Relaxed point defects in ZrV2Se4 (C2/m)

Each is one defect in a periodic cell, named by the atoms that it adds and removes. Nearby atoms may have rearranged, and its site needn't be the most stable one. Unless it was free, the lattice is the bulk crystal's, which may come from another functional.

One Se vacancy (Se39V20Zr10, net moment 1.1 μB), relaxed in r2SCAN+rVV10:
69
Lattice="3.8518 -9.425 5.6896 3.8518 9.425 5.6896 -5.9205 0 11.623" pbc="T T T"
V 1.219 -1.933 4.142
V 1.219 1.933 4.142
Se -1.004 -1.883 5.607
Se -1.004 1.883 5.607
Zr 3.852 -5.66 5.69
Zr 3.852 5.66 5.69
Zr -2.956 0 5.808
Se 1.86 0 5.806
Se 1.884 -3.766 5.875
Se 1.884 3.766 5.875
V -0.311 -3.766 7.417
V -0.31 0 7.406
V -0.311 3.766 7.417
Se 4.125 -5.668 8.332
Se 4.14 -1.885 8.328
Se 4.14 1.885 8.328
Se 4.125 5.668 8.332
Se -2.678 0 8.442
Se 0.607 -5.651 8.862
Se 0.609 -1.88 8.861
Se 0.609 1.88 8.861
Se 0.607 5.651 8.862
V 5.05 -3.767 9.793
V 5.047 0 9.78
V 5.05 3.767 9.793
V -1.758 -1.881 9.894
V -1.758 1.881 9.894
Se 2.855 -3.764 11.325
Se 2.854 0 11.32
Se 2.855 3.764 11.325
Zr 0.889 -5.642 11.499
Se -3.97 -1.877 11.457
Zr 0.888 -1.88 11.501
Se -3.97 1.877 11.457
Zr 0.888 1.88 11.501
Zr 0.889 5.642 11.499
Se 5.769 -1.855 11.609
Se 5.769 1.855 11.609
Se -1.074 -3.767 11.681
Se -1.073 0 11.688
Se -1.074 3.767 11.681
V 3.535 -1.883 13.112
V 3.535 1.883 13.112
V -3.27 -3.774 13.236
V -3.294 0 13.217
V -3.27 3.774 13.236
Se 1.17 -5.663 14.135
Se 1.167 -1.884 14.138
Se 1.167 1.884 14.138
Se 1.17 5.663 14.135
Se 4.495 0 14.542
Se -2.35 -5.655 14.685
Se -2.379 -1.87 14.679
Se -2.379 1.87 14.679
Se -2.35 5.655 14.685
V 2.092 -3.773 15.577
V 2.112 0 15.571
V 2.092 3.773 15.577
Se -0.11 -3.769 17.125
Se -0.093 0 17.134
Se -0.11 3.769 17.125
Zr -2.056 -1.881 17.315
Zr -2.056 1.881 17.315
Se 2.789 -1.887 17.363
Se 2.789 1.887 17.363
V 0.592 -1.898 18.907
V 0.592 1.898 18.907
Se 1.514 0 20.354
Zr 1.783 0 22.902
